Relaxed structures from a DFT study of 4H-SiC (P63mc) with Ga on 0.781% of the Si sites (3.8×10²⁰ cm⁻³); periodic array of neutral dopants, site beside 4 C (hexagonal), at the undoped r2SCAN lattice

They can include metastable forms, forms that only their symmetry keeps from distorting, and reference structures, such as a clean host or a free molecule. Many lattices were held, and may come from another functional.

A doped cell (128 C, 1 Ga and 127 Si atoms), relaxed in r2SCAN on the undoped crystal's lattice:
256
Lattice="12.3113 0 0 -6.1556 10.6619 0 0 0 20.1545" pbc="T T T"
Si 0.001 0 0.002
Si 3.079 0 0.002
Si 6.155 0 0.002
Si 9.233 0 0.002
Si -1.539 2.666 0.001
Si 1.54 2.666 0.002
Si 4.617 2.665 0
Si 7.694 2.666 0.002
Si -3.078 5.331 -0.001
Si 0 5.331 -0.001
Si 3.077 5.33 0.002
Si 6.156 5.33 0.002
Si -4.616 7.996 0.001
Si -1.539 7.997 -0.001
Si 1.539 7.996 0.001
Si 4.617 7.996 0.002
C 0 0 1.89
C 3.078 0 1.889
C 6.155 0 1.889
C 9.233 0 1.89
C -1.539 2.666 1.889
C 1.539 2.666 1.889
C 4.617 2.665 1.888
C 7.695 2.666 1.889
C -3.077 5.331 1.888
C -0.001 5.331 1.888
C 3.077 5.331 1.889
C 6.156 5.331 1.889
C -4.616 7.996 1.889
C -1.539 7.996 1.888
C 1.538 7.996 1.889
C 4.617 7.996 1.89
Si 0 1.777 2.52
Si 3.078 1.777 2.519
Si 6.156 1.777 2.519
Si 9.234 1.777 2.52
Si -1.539 4.443 2.519
Si 1.538 4.443 2.519
Si 4.617 4.442 2.519
Si 7.695 4.443 2.519
Si -3.078 7.108 2.519
Si 0 7.108 2.519
Si 3.077 7.108 2.52
Si 6.156 7.108 2.52
Si -4.617 9.773 2.52
Si -1.539 9.772 2.519
Si 1.539 9.773 2.52
Si 4.617 9.773 2.519
C 0 1.777 4.413
C 3.078 1.777 4.413
C 6.156 1.777 4.413
C 9.234 1.777 4.413
C -1.539 4.443 4.414
C 1.538 4.443 4.412
C 4.617 4.443 4.413
C 7.696 4.443 4.412
C -3.078 7.108 4.414
C 0 7.108 4.414
C 3.078 7.108 4.413
C 6.156 7.108 4.413
C -4.617 9.773 4.413
C -1.539 9.772 4.412
C 1.539 9.773 4.413
C 4.617 9.773 4.413
Si 0 0 5.038
Si 3.078 -0.001 5.035
Si 6.155 -0.001 5.035
Si 9.234 0 5.038
Si -1.539 2.665 5.038
Si 1.538 2.666 5.035
Si 4.617 2.665 5.035
Si 7.695 2.666 5.035
Si -3.077 5.331 5.038
Si 0 5.331 5.038
Si 3.077 5.331 5.035
Si 6.157 5.331 5.035
Si -4.617 7.996 5.038
Si -1.539 7.996 5.038
Si 1.539 7.996 5.038
Si 4.617 7.997 5.038
C 0 0 6.924
C 9.233 0 6.924
C -1.539 2.665 6.926
C 1.539 2.668 6.921
C 4.617 2.665 6.923
C 7.695 2.668 6.921
C -3.078 5.331 6.926
C 0 5.331 6.926
C 3.076 5.33 6.921
C 6.158 5.33 6.921
C -4.617 7.996 6.926
C -1.539 7.996 6.926
C 1.539 7.996 6.926
C 4.617 7.996 6.924
C -3.076 10.661 6.921
C -0.002 10.661 6.921
Si 1.543 0.891 7.55
Si 4.617 0.888 7.554
Si 7.691 0.891 7.55
Si 10.772 0.888 7.56
Si 0 3.554 7.557
Si 3.078 3.554 7.554
Si 6.156 3.554 7.554
Si 9.233 3.554 7.557
Si -1.539 6.219 7.557
Si 1.539 6.22 7.557
Si 4.617 6.215 7.55
Si 7.694 6.22 7.557
Si -3.078 8.885 7.557
Si 0 8.885 7.557
Si 3.078 8.885 7.56
Si 6.156 8.885 7.56
C 1.548 0.894 9.434
C 4.617 0.889 9.447
C 7.685 0.894 9.434
C 3.078 3.554 9.447
C 6.155 3.554 9.447
C 4.617 6.208 9.434
C 10.772 0.888 9.451
C 0 3.554 9.451
C 9.233 3.554 9.451
C -1.539 6.219 9.452
C 1.539 6.219 9.451
C 7.694 6.219 9.451
C -3.078 8.885 9.451
C 0 8.885 9.451
C 3.078 8.885 9.451
C 6.155 8.885 9.451
Si 0.011 0.006 10.078
Si 3.078 0.001 10.076
Si 6.156 0.001 10.076
Si 9.223 0.006 10.078
Si 1.54 2.665 10.076
Si 4.617 2.665 10.075
Si 7.693 2.665 10.076
Si 10.772 2.662 10.079
Si -3.078 5.331 10.077
Si 0 5.331 10.077
Si 3.079 5.33 10.076
Si 6.154 5.33 10.076
Si -1.539 7.997 10.077
Si 1.542 7.998 10.079
Si 4.617 7.984 10.078
Si 7.691 7.998 10.079
C 0.09 0.052 11.925
C 9.143 0.052 11.925
C 4.617 7.892 11.925
C 3.091 0.001 11.963
C 6.143 0.001 11.963
C -1.539 2.664 11.966
C 1.546 2.676 11.963
C 4.617 2.665 11.963
C 7.687 2.676 11.963
C -3.078 5.331 11.966
C 0 5.331 11.966
C 3.072 5.319 11.963
C 6.161 5.319 11.963
C -4.618 7.997 11.966
C -1.539 7.996 11.966
C 1.54 7.997 11.966
Si 0.01 1.775 12.594
Si 3.078 1.777 12.597
Si 6.155 1.777 12.597
Si 9.224 1.775 12.594
Si -1.539 4.44 12.597
Si 1.538 4.443 12.599
Si 4.617 4.442 12.597
Si 7.695 4.443 12.599
Si -3.08 7.109 12.597
Si 0.002 7.109 12.597
Si 3.084 7.1 12.594
Si 6.149 7.1 12.594
Si -4.613 9.783 12.594
Si -1.539 9.773 12.599
Si 1.536 9.783 12.594
Ga 4.617 9.773 12.611
C 0.001 1.775 14.492
C 3.078 1.777 14.492
C 6.155 1.777 14.492
C 9.233 1.775 14.492
C -1.539 4.442 14.492
C 1.539 4.442 14.493
C 4.617 4.442 14.492
C 7.694 4.442 14.493
C -3.078 7.108 14.492
C 0 7.108 14.492
C 3.08 7.108 14.492
C 6.153 7.108 14.492
C -4.618 9.775 14.492
C -1.539 9.773 14.493
C 1.54 9.775 14.492
C 4.617 9.773 14.601
Si 3.075 0 15.117
Si 6.158 0 15.117
Si 1.538 2.663 15.117
Si 4.617 2.665 15.117
Si 7.696 2.663 15.117
Si 10.772 2.662 15.115
Si -3.078 5.331 15.117
Si 0 5.331 15.117
Si 3.079 5.333 15.117
Si 6.155 5.333 15.117
Si -1.539 7.997 15.117
Si 1.542 7.998 15.115
Si 4.617 8.003 15.135
Si 7.691 7.998 15.115
Si 3.084 10.658 15.135
Si 6.15 10.658 15.135
C 0.009 0.005 17.024
C 3.078 0.001 17.007
C 6.155 0.001 17.007
C 9.224 0.005 17.024
C -1.539 2.665 17.005
C 1.54 2.665 17.007
C 4.617 2.665 17.005
C 7.694 2.665 17.007
C -3.078 5.331 17.005
C 0 5.331 17.005
C 3.078 5.33 17.007
C 6.155 5.33 17.007
C -4.617 7.997 17.005
C -1.539 7.996 17.005
C 1.54 7.997 17.005
C 4.617 7.986 17.024
Si 1.542 0.89 17.645
Si 4.617 0.888 17.636
Si 7.692 0.89 17.645
Si 10.772 0.888 17.641
Si 0 3.553 17.636
Si 3.077 3.554 17.636
Si 6.156 3.554 17.636
Si 9.234 3.553 17.636
Si -1.539 6.219 17.636
Si 1.539 6.22 17.636
Si 4.617 6.216 17.645
Si 7.694 6.22 17.636
Si -3.078 8.885 17.636
Si 0.001 8.885 17.636
Si 3.078 8.885 17.641
Si 6.155 8.885 17.641
C 1.542 0.89 19.537
C 4.617 0.889 19.531
C 7.692 0.89 19.537
C 10.772 0.889 19.535
C 0 3.554 19.531
C 3.078 3.554 19.531
C 6.155 3.554 19.531
C 9.233 3.554 19.531
C -1.539 6.219 19.53
C 1.539 6.219 19.531
C 4.617 6.216 19.537
C 7.694 6.219 19.531
C -3.078 8.885 19.531
C 0 8.885 19.531
C 3.077 8.884 19.535
C 6.156 8.884 19.535

A doped cell (128 C, 1 Ga and 127 Si atoms), relaxed in r2SCAN on the undoped crystal's lattice:
256
Lattice="12.3113 0 0 -6.1556 10.6619 0 0 0 20.1545" pbc="T T T"
Ga 0 0 0.017
Si 4.616 2.665 0
Si 7.695 2.665 0
Si -3.075 5.332 0.003
Si 0 5.329 0
Si 3.075 5.332 0.003
Si 6.156 5.332 0
Si -1.541 7.997 0
Si 1.541 7.997 0
Si 0 10.659 0.003
C 3.076 -0.001 1.89
C 9.235 -0.001 1.89
C -1.537 2.664 1.89
C 1.537 2.664 1.89
C 4.616 2.665 1.889
C 7.695 2.665 1.889
C -3.077 5.332 1.89
C 0 5.33 1.888
C 3.077 5.332 1.89
C 6.156 5.332 1.889
C -4.617 7.999 1.89
C -1.539 7.997 1.888
C 1.539 7.997 1.888
C 4.617 7.999 1.89
C 0 10.661 1.89
C 0 0 2.004
Si 0 1.771 2.54
Si 3.075 1.775 2.521
Si 6.156 1.777 2.52
Si 9.236 1.775 2.521
Si -1.539 4.44 2.522
Si 1.539 4.44 2.522
Si 4.617 4.443 2.52
Si 7.695 4.443 2.52
Si -3.08 7.11 2.522
Si 0 7.108 2.521
Si 3.08 7.11 2.522
Si 6.156 7.111 2.521
Si -4.622 9.777 2.54
Si -1.541 9.774 2.522
Si 1.541 9.774 2.522
Si 4.622 9.777 2.54
C 0 1.788 4.434
C 3.077 1.776 4.417
C 6.156 1.777 4.415
C 9.234 1.776 4.417
C -1.539 4.443 4.416
C 1.539 4.443 4.416
C 4.617 4.442 4.415
C 7.694 4.442 4.415
C -3.077 7.107 4.416
C 0 7.108 4.415
C 3.077 7.107 4.416
C 6.156 7.109 4.417
C -4.607 9.768 4.434
C -1.538 9.773 4.416
C 1.538 9.773 4.416
C 4.607 9.768 4.434
Si 0 0 5.039
Si 3.079 -0.001 5.046
Si 6.156 0 5.039
Si 9.232 -0.001 5.046
Si -1.539 2.667 5.046
Si 1.539 2.667 5.046
Si 4.616 2.665 5.039
Si 7.695 2.665 5.039
Si -3.078 5.331 5.039
Si 0 5.331 5.039
Si 3.078 5.331 5.039
Si 6.156 5.332 5.039
Si -4.615 7.996 5.046
Si -1.539 7.997 5.039
Si 1.539 7.997 5.039
Si 4.615 7.996 5.046
C 0 0 6.93
C 3.08 0.001 6.933
C 6.156 0.001 6.928
C 9.231 0.001 6.933
C 1.541 2.667 6.933
C 4.617 2.666 6.928
C 7.694 2.666 6.928
C 10.77 2.667 6.933
C -3.078 5.331 6.928
C 0 5.331 6.928
C 3.078 5.331 6.928
C 6.156 5.33 6.928
C -1.539 7.996 6.928
C 1.539 7.996 6.928
C 4.617 7.994 6.933
C 7.694 7.994 6.933
Si 1.539 0.888 7.561
Si 4.618 0.889 7.56
Si 7.694 0.889 7.56
Si 10.773 0.888 7.561
Si 0 3.554 7.56
Si 3.079 3.554 7.56
Si 6.156 3.554 7.558
Si 9.232 3.554 7.56
Si -1.539 6.219 7.558
Si 1.539 6.219 7.558
Si 4.617 6.218 7.56
Si 7.694 6.218 7.56
Si -3.078 8.885 7.56
Si 0 8.885 7.558
Si 3.078 8.885 7.56
Si 6.156 8.885 7.561
C 1.539 0.889 9.455
C 4.617 0.889 9.454
C 7.694 0.889 9.454
C 10.772 0.889 9.455
C 0 3.554 9.454
C 3.079 3.554 9.454
C 6.156 3.554 9.453
C 9.233 3.554 9.454
C -1.539 6.219 9.452
C 1.539 6.219 9.452
C 4.617 6.219 9.454
C 7.694 6.219 9.454
C -3.078 8.885 9.454
C 0 8.885 9.452
C 3.078 8.885 9.454
C 6.156 8.885 9.455
Si 0 0 10.077
Si 3.078 0 10.077
Si 6.156 0 10.076
Si 9.233 0 10.077
Si -1.539 2.666 10.077
Si 1.539 2.666 10.077
Si 4.617 2.666 10.077
Si 7.694 2.666 10.077
Si -3.078 5.331 10.076
Si 0 5.331 10.075
Si 3.078 5.331 10.076
Si 6.156 5.33 10.077
Si -4.617 7.996 10.077
Si -1.539 7.996 10.075
Si 1.539 7.996 10.075
Si 4.617 7.996 10.077
C 0 0 11.965
C 3.078 0 11.965
C 6.156 0 11.963
C 9.233 0 11.965
C -1.539 2.665 11.965
C 1.539 2.665 11.965
C 4.617 2.666 11.965
C 7.694 2.666 11.965
C -3.078 5.331 11.963
C 0 5.331 11.963
C 3.078 5.331 11.963
C 6.156 5.331 11.965
C -4.617 7.996 11.965
C -1.538 7.996 11.963
C 1.538 7.996 11.963
C 4.617 7.996 11.965
Si 0 1.777 12.596
Si 3.078 1.777 12.595
Si 6.156 1.777 12.596
Si 9.233 1.777 12.595
Si -1.539 4.443 12.594
Si 1.539 4.443 12.594
Si 4.617 4.442 12.596
Si 7.695 4.442 12.596
Si -3.077 7.108 12.594
Si 0 7.108 12.594
Si 3.077 7.108 12.594
Si 6.156 7.107 12.595
Si -4.617 9.774 12.596
Si -1.538 9.773 12.594
Si 1.538 9.773 12.594
Si 4.617 9.774 12.596
C 0 1.776 14.489
C 3.078 1.777 14.488
C 6.156 1.777 14.49
C 9.233 1.777 14.488
C -1.539 4.444 14.486
C 1.539 4.444 14.486
C 4.617 4.442 14.49
C 7.694 4.442 14.49
C -3.076 7.107 14.486
C 0 7.108 14.489
C 3.076 7.107 14.486
C 6.156 7.107 14.488
C -4.617 9.774 14.489
C -1.537 9.772 14.486
C 1.537 9.772 14.486
C 4.617 9.774 14.489
Si 0 0 15.122
Si 6.156 -0.001 15.113
Si -1.539 2.667 15.111
Si 1.539 2.667 15.111
Si 4.616 2.665 15.115
Si 7.695 2.665 15.115
Si -3.077 5.331 15.113
Si 0 5.331 15.113
Si 3.077 5.331 15.113
Si 6.156 5.331 15.115
Si -4.615 7.996 15.111
Si -1.539 7.996 15.113
Si 1.539 7.996 15.113
Si 4.615 7.996 15.111
Si -3.076 10.661 15.111
Si 3.076 10.661 15.111
C 0 0 17.011
C 6.156 -0.001 17
C -1.539 2.672 16.992
C 1.539 2.672 16.992
C 4.616 2.665 17.003
C 7.695 2.665 17.003
C -3.077 5.331 17
C 0 5.332 17.001
C 3.077 5.331 17
C 6.156 5.331 17.003
C -4.611 7.993 16.992
C -1.538 7.996 17.001
C 1.538 7.996 17.001
C 4.611 7.993 16.992
C -3.073 10.659 16.992
C 3.073 10.659 16.992
Si 1.552 0.896 17.637
Si 4.617 0.887 17.635
Si 7.694 0.887 17.635
Si 10.759 0.896 17.637
Si 0 3.552 17.633
Si 3.077 3.555 17.635
Si 6.156 3.554 17.636
Si 9.234 3.555 17.635
Si -1.539 6.219 17.634
Si 1.539 6.219 17.634
Si 4.615 6.22 17.635
Si 7.696 6.22 17.635
Si -3.079 8.886 17.633
Si 0 8.885 17.634
Si 3.079 8.886 17.633
Si 6.156 8.87 17.637
C 1.63 0.941 19.489
C 4.63 0.887 19.529
C 7.682 0.887 19.529
C 10.682 0.941 19.489
C 0 3.553 19.527
C 3.083 3.566 19.529
C 6.156 3.554 19.529
C 9.228 3.566 19.529
C -1.538 6.22 19.529
C 1.538 6.22 19.529
C 4.609 6.209 19.529
C 7.702 6.209 19.529
C 6.156 8.78 19.489
C -3.079 8.885 19.527
C 0 8.884 19.529
C 3.079 8.885 19.527
Si 3.081 0.007 20.152
Si 9.23 0.007 20.152
Si 1.546 2.665 20.152
Si 10.765 2.665 20.152
Si 4.621 7.99 20.152
Si 7.69 7.99 20.152
